Relaxed structures: Fm-3m Au(110) on Pnma YScO3(001)

4 cells of Au(110) on 1 of YScO3(001), with [1-10] along [100]; the film is strained by −1.7% and −4.1% in the plane and +5.0% along its normal. The learned potential PET-MAD placed the film on the substrate, for up to three pairs of terminations. DFT then relaxed up to 6 Å on each side of the interface, with the rest of the substrate held and the rest of the film rigid, and the same atoms of each slab alone.

The slab of Pnma YScO3(001) alone (42 O, 14 Sc and 14 Y atoms), relaxed in r2SCAN+rVV10:
70
Lattice="5.7148 0 0 0 7.8883 0 0 0 32" pbc="T T F"
O 2.092 0.181 7.107
O 2.09 3.762 7.104
O 0.326 5.915 7.373
Y 3.076 1.974 7.844
Sc 0.224 3.983 7.888
Y 2.609 5.918 7.876
Sc 0.224 7.848 7.893
O 5.346 1.972 8.14
O 4.062 4.486 8.96
O 4.067 7.343 8.963
O 1.082 4.363 9.651
O 1.086 7.458 9.65
O 2.532 1.971 9.919
Y 5.357 5.912 10.429
Sc 2.9 3.961 10.595
Sc 2.902 7.87 10.596
Y 0.382 1.973 10.706
O 3.196 5.916 11.297
O 4.611 0.572 11.635
O 4.612 3.376 11.635
O 1.756 0.532 12.268
O 1.756 3.413 12.268
O 0.326 5.916 12.591
Y 3.221 1.972 13.191
Sc 0 0 13.293
Sc 0 3.944 13.293
Y 2.494 5.916 13.396
O 5.389 1.972 13.995
O 3.959 4.476 14.318
O 3.959 7.357 14.318
O 1.102 4.476 14.976
O 1.102 7.357 14.976
O 2.531 1.972 15.299
Y 5.351 5.916 15.899
Sc 2.857 0 16.002
Sc 2.857 3.944 16.002
Y 0.364 1.972 16.104
O 3.183 5.916 16.704
O 4.613 0.532 17.027
O 4.613 3.413 17.027
O 1.756 0.532 17.685
O 1.756 3.413 17.685
O 0.326 5.916 18.008
Y 3.221 1.972 18.607
Sc 0 0 18.71
Sc 0 3.944 18.71
Y 2.494 5.916 18.812
O 5.389 1.972 19.412
O 3.959 4.476 19.735
O 3.959 7.357 19.735
O 1.105 4.511 20.375
O 1.104 7.321 20.376
O 2.523 1.972 20.713
Y 5.329 5.914 21.297
Sc 2.816 0.017 21.408
Sc 2.817 3.927 21.408
Y 0.364 1.972 21.565
O 3.186 5.916 22.092
O 4.633 0.434 22.346
O 4.637 3.516 22.343
O 1.65 0.54 23.052
O 1.652 3.404 23.053
O 0.365 5.916 23.836
Sc 5.499 0.04 24.098
Y 3.12 1.97 24.134
Sc 5.499 3.904 24.099
Y 2.635 5.915 24.165
O 5.388 1.972 24.622
O 3.638 4.132 24.887
O 3.637 7.698 24.887

The strained slab of Fm-3m Au(110) alone (32 Au atoms), relaxed in r2SCAN+rVV10:
32
Lattice="5.7148 0 0 0 7.8883 0 0 0 24" pbc="T T F"
Au 1.303 0.113 6.7
Au 4.161 0.113 6.7
Au 1.303 4.057 6.7
Au 4.161 4.057 6.7
Au 2.729 2.085 8.107
Au 5.587 2.085 8.107
Au 2.729 6.029 8.107
Au 5.587 6.029 8.107
Au 1.299 0.113 9.707
Au 4.156 0.113 9.707
Au 1.299 4.057 9.707
Au 4.156 4.057 9.707
Au 2.727 2.085 11.227
Au 5.584 2.085 11.227
Au 2.727 6.029 11.227
Au 5.584 6.029 11.227
Au 1.297 0.113 12.774
Au 4.154 0.113 12.774
Au 1.297 4.057 12.774
Au 4.154 4.057 12.774
Au 2.73 2.084 14.293
Au 5.588 2.084 14.293
Au 2.73 6.029 14.293
Au 5.588 6.029 14.293
Au 1.302 0.111 15.895
Au 4.159 0.111 15.895
Au 1.302 4.055 15.895
Au 4.159 4.055 15.895
Au 2.732 2.084 17.3
Au 5.59 2.084 17.3
Au 2.732 6.028 17.3
Au 5.59 6.028 17.3
